Relaxed structures from a DFT study of these cases:
- I in place of one Al atom in the top plane of the Al/Ir-terminated IrAl(110) surface
- I in place of one Al atom 2.2 Å below the Al/Ir-terminated IrAl(110) surface
- I in place of one Al atom 4.4 Å below the Al/Ir-terminated IrAl(110) surface

They can include metastable forms, forms that only their symmetry keeps from distorting, and reference structures, such as a clean host or a free molecule. Many lattices were held, and may come from another functional. Learned potentials proposed many of the starting structures, and made any amorphous part.

A slab (23 Al, 1 I and 24 Ir atoms), relaxed in rev-vdW-DF2 with the first 16 atoms held:
48
Lattice="7.3646 0 0 -2.4549 6.9434 0 0 0 24.1" pbc="T T F"
Al 3.682 0 5.5
Ir 6.137 0.868 5.5
Al 1.227 1.736 5.5
Ir 3.682 2.604 5.5
Al -1.227 3.472 5.5
Ir 1.227 4.34 5.5
Al 3.682 5.207 5.5
Ir -1.227 6.075 5.5
Al 0 0 7.626
Ir 2.455 0.868 7.626
Al 4.91 1.736 7.626
Ir 0 2.604 7.626
Al 2.455 3.472 7.626
Ir 4.91 4.34 7.626
Al 0 5.207 7.626
Ir 2.455 6.075 7.626
Al 3.682 -0.001 9.737
Ir 6.134 0.869 9.746
Al 1.226 1.734 9.738
Al -1.228 3.471 9.737
Al 3.683 5.209 9.738
Ir -1.225 6.073 9.747
Ir 3.682 2.604 9.759
Ir 1.228 4.339 9.759
Al 0.001 0 11.873
Ir 2.449 0.858 11.857
Al 4.908 1.737 11.9
Ir -0.007 2.595 11.856
Al 2.455 3.471 11.896
Ir 4.918 4.349 11.857
Al 0.003 5.206 11.9
Ir 2.462 6.085 11.857
Ir 3.707 2.586 13.935
Ir 1.203 4.357 13.936
Ir 6.159 0.853 13.957
Al 1.253 1.772 14.015
Al 3.657 5.171 14.015
Ir -1.248 6.09 13.959
Al 3.683 0 14.052
Al -1.227 3.472 14.052
Ir 2.417 0.907 16.034
Ir 0.049 2.579 16.034
Ir 4.86 4.362 16.034
Ir 2.493 6.036 16.033
Al 4.984 1.682 16.173
Al -0.072 5.258 16.174
Al -2.454 6.942 16.279
I 2.463 3.461 17.47

A slab (23 Al, 1 I and 24 Ir atoms), relaxed in rev-vdW-DF2 with the first 16 atoms held:
48
Lattice="7.3646 0 0 -2.4549 6.9434 0 0 0 24.1" pbc="T T F"
Al 3.682 0 5.5
Ir 6.137 0.868 5.5
Al 1.227 1.736 5.5
Ir 3.682 2.604 5.5
Al -1.227 3.472 5.5
Ir 1.227 4.34 5.5
Al 3.682 5.207 5.5
Ir -1.227 6.075 5.5
Al 0 0 7.626
Ir 2.455 0.868 7.626
Al 4.91 1.736 7.626
Ir 0 2.604 7.626
Al 2.455 3.472 7.626
Ir 4.91 4.34 7.626
Al 0 5.207 7.626
Ir 2.455 6.075 7.626
Al 3.682 -0.001 9.748
Ir 6.132 0.862 9.748
Al 1.231 1.733 9.74
Ir 3.679 2.597 9.748
Al -1.228 3.471 9.737
Ir 1.231 4.347 9.748
Al 3.679 5.21 9.74
Ir -1.222 6.081 9.748
Ir 0.029 2.583 11.82
Ir 4.881 4.36 11.82
Al 0.001 0 11.889
Ir 2.461 0.864 11.876
Al 4.905 1.728 11.895
Al 2.455 3.471 11.89
Al 0.006 5.215 11.895
Ir 2.45 6.079 11.877
Ir 6.146 0.814 13.977
Ir 3.63 2.593 13.977
Ir 1.281 4.351 13.977
Ir -1.234 6.129 13.977
Al 3.683 0 14.128
Al 1.262 1.712 14.108
Al 3.649 5.231 14.109
I -1.226 3.472 14.343
Ir 2.46 0.864 16.151
Ir 2.451 6.079 16.151
Ir 0.112 2.525 16.258
Ir 4.8 4.418 16.258
Al 0.001 0 16.506
Al 2.456 3.472 16.506
Al 4.87 1.679 16.567
Al 0.041 5.264 16.567

A slab (23 Al, 1 I and 24 Ir atoms), relaxed in rev-vdW-DF2 with the first 16 atoms held:
48
Lattice="7.3646 0 0 -2.4549 6.9434 0 0 0 24.1" pbc="T T F"
Al 3.682 0 5.5
Ir 6.137 0.868 5.5
Al 1.227 1.736 5.5
Ir 3.682 2.604 5.5
Al -1.227 3.472 5.5
Ir 1.227 4.34 5.5
Al 3.682 5.207 5.5
Ir -1.227 6.075 5.5
Al 0 0 7.626
Ir 2.455 0.868 7.626
Al 4.91 1.736 7.626
Ir 0 2.604 7.626
Al 2.455 3.472 7.626
Ir 4.91 4.34 7.626
Al 0 5.207 7.626
Ir 2.455 6.075 7.626
Al 3.682 -0.001 9.741
Ir 6.131 0.861 9.736
Ir 3.678 2.595 9.736
Ir 1.232 4.347 9.736
Ir -1.221 6.082 9.736
Al 1.213 1.746 9.761
Al -1.228 3.471 9.754
Al 3.697 5.197 9.761
Ir 2.466 0.859 11.845
Ir 0.005 2.6 11.843
Ir 4.905 4.342 11.843
Ir 2.444 6.082 11.845
Al 4.934 1.769 11.901
Al 2.455 3.47 11.879
Al -0.024 5.173 11.901
Al -2.454 6.942 11.879
Ir 6.154 0.898 13.921
Ir 3.706 2.628 13.921
Ir 1.204 4.313 13.92
Ir -1.243 6.044 13.921
Al 1.238 1.728 14
Al 3.673 5.214 14
Al 1.228 6.942 13.99
Ir 2.463 0.863 16.004
Ir -0.024 2.622 16
Ir 4.936 4.322 16.001
Ir 2.448 6.081 16.004
Al 4.905 1.727 16.062
Al 0.006 5.215 16.062
Al 0.001 0 16.173
Al 2.455 3.472 16.172
I 6.128 3.457 18.386

A slab (23 Al, 1 I and 24 Ir atoms), relaxed in rev-vdW-DF2 with the first 16 atoms held:
48
Lattice="7.3646 0 0 -2.4549 6.9434 0 0 0 24.1" pbc="T T F"
Al 3.682 0 5.5
Ir 6.137 0.868 5.5
Al 1.227 1.736 5.5
Ir 3.682 2.604 5.5
Al -1.227 3.472 5.5
Ir 1.227 4.34 5.5
Al 3.682 5.207 5.5
Ir -1.227 6.075 5.5
Al 0 0 7.626
Ir 2.455 0.868 7.626
Al 4.91 1.736 7.626
Ir 0 2.604 7.626
Al 2.455 3.472 7.626
Ir 4.91 4.34 7.626
Al 0 5.207 7.626
Ir 2.455 6.075 7.626
Al 3.682 0 9.749
Ir 6.103 0.893 9.723
Al 1.242 1.756 9.738
Al -1.227 3.472 9.749
Al 3.669 5.188 9.738
Ir -1.193 6.051 9.723
Ir 3.678 2.607 9.778
Ir 1.232 4.337 9.778
Ir 2.522 0.895 11.926
Ir 0.004 2.675 11.925
Ir 4.908 4.269 11.925
Ir 2.39 6.049 11.925
Al 4.89 1.75 11.964
Al 2.456 3.472 11.974
Al 0.021 5.194 11.964
I 0.001 0 12.05
Ir 6.096 0.899 14.13
Ir 3.686 2.603 14.065
Ir 1.226 4.342 14.065
Ir -1.184 6.048 14.13
Al 3.684 0.001 14.2
Al 1.259 1.78 14.236
Al -1.227 3.473 14.201
Al 3.653 5.166 14.237
Ir 2.46 0.863 16.203
Ir -0.006 2.606 16.203
Ir 4.92 4.344 16.204
Ir 2.455 6.087 16.204
Al 2.457 3.474 16.45
Al 0.002 0.003 16.498
Al 4.889 1.755 16.497
Al 0.025 5.195 16.497
